Relaxed structures: Ca2AsI

Shear strain was applied to Ca2AsI between [0001] and [1-100]. The strain is the decrease of the right angle between them, in hundredths of a radian. Indices refer to the conventional cell of the ordered crystal (P3m1). Only the atoms relaxed in the strained cells.

Ca2AsI (P3m1), relaxed in LDA (SIESTA):
{"group": "P3m1", "cell": {"a": 4.308, "c": 7.876}, "sites": [["As", "1b", "1/3", "2/3", 0.4545], ["Ca", "1a", 0, 0, 0.6213], ["Ca", "1c", "2/3", "1/3", 0.2626], ["I", "1a", 0, 0, 0.0102]]}

Ca2AsI (P3m1), +1.12% shear strain between [0001] and [1-100], relaxed in r2SCAN (VASP):
{"group": "Cm", "cell": {"a": 7.709, "b": 4.451, "c": 8.055, "beta": 90.64}, "sites": [["As", "2a", 0.1681, 0.5, 0.456], ["Ca", "2a", 0.0033, 0, 0.6183], ["Ca", "2a", 0.3324, 0, 0.2655], ["I", "2a", 0.4961, 0.5, 0.0089]]}

Ca2AsI (P3m1), +1.12% shear strain between [0001] and [1-100], relaxed in PBEsol (VASP):
{"group": "Cm", "cell": {"a": 7.608, "b": 4.393, "c": 7.98, "beta": 90.64}, "sites": [["As", "2a", 0.1682, 0.5, 0.455], ["Ca", "2a", 0.0034, 0, 0.6194], ["Ca", "2a", 0.3325, 0, 0.2641], ["I", "2a", 0.4959, 0.5, 0.0101]]}

Ca2AsI (P3m1), +1.12% shear strain between [0001] and [1-100], relaxed in LDA (SIESTA):
{"group": "Cm", "cell": {"a": 7.46, "b": 4.307, "c": 7.877, "beta": 90.64}, "sites": [["As", "2a", 0.1686, 0.5, 0.4546], ["Ca", "2a", 0.0042, 0, 0.6214], ["Ca", "2a", 0.3324, 0, 0.2626], ["I", "2a", 0.4948, 0.5, 0.0101]]}

Ca2AsI (P3m1), +2.25% shear strain between [0001] and [1-100], relaxed in r2SCAN (VASP):
{"group": "Cm", "cell": {"a": 7.709, "b": 4.451, "c": 8.056, "beta": 91.29}, "sites": [["As", "2a", 0.1696, 0.5, 0.456], ["Ca", "2a", 0.0067, 0, 0.6184], ["Ca", "2a", 0.3316, 0, 0.2655], ["I", "2a", 0.4922, 0.5, 0.0087]]}

Ca2AsI (P3m1), +2.25% shear strain between [0001] and [1-100], relaxed in PBEsol (VASP):
{"group": "Cm", "cell": {"a": 7.609, "b": 4.393, "c": 7.98, "beta": 91.29}, "sites": [["As", "2a", 0.1697, 0.5, 0.455], ["Ca", "2a", 0.007, 0, 0.6196], ["Ca", "2a", 0.3316, 0, 0.2641], ["I", "2a", 0.4917, 0.5, 0.0099]]}

Ca2AsI (P3m1), +2.25% shear strain between [0001] and [1-100], relaxed in LDA (SIESTA):
{"group": "Cm", "cell": {"a": 7.46, "b": 4.307, "c": 7.877, "beta": 91.29}, "sites": [["As", "2a", 0.1705, 0.5, 0.4546], ["Ca", "2a", 0.0084, 0, 0.6216], ["Ca", "2a", 0.3315, 0, 0.2626], ["I", "2a", 0.4896, 0.5, 0.0099]]}

Ca2AsI (P3m1), +3.38% shear strain between [0001] and [1-100], relaxed in r2SCAN (VASP):
{"group": "Cm", "cell": {"a": 7.71, "b": 4.451, "c": 8.056, "beta": 91.94}, "sites": [["As", "2a", 0.171, 0.5, 0.4561], ["Ca", "2a", 0.01, 0, 0.6186], ["Ca", "2a", 0.3307, 0, 0.2655], ["I", "2a", 0.4884, 0.5, 0.0084]]}

Ca2AsI (P3m1), +3.38% shear strain between [0001] and [1-100], relaxed in PBEsol (VASP):
{"group": "Cm", "cell": {"a": 7.609, "b": 4.393, "c": 7.981, "beta": 91.94}, "sites": [["As", "2a", 0.1712, 0.5, 0.455], ["Ca", "2a", 0.0104, 0, 0.6198], ["Ca", "2a", 0.3307, 0, 0.2641], ["I", "2a", 0.4878, 0.5, 0.0097]]}

Ca2AsI (P3m1), +3.38% shear strain between [0001] and [1-100], relaxed in LDA (SIESTA):
{"group": "Cm", "cell": {"a": 7.461, "b": 4.307, "c": 7.878, "beta": 91.94}, "sites": [["As", "2a", 0.1723, 0.5, 0.4546], ["Ca", "2a", 0.0125, 0, 0.6219], ["Ca", "2a", 0.3305, 0, 0.2626], ["I", "2a", 0.4846, 0.5, 0.0095]]}
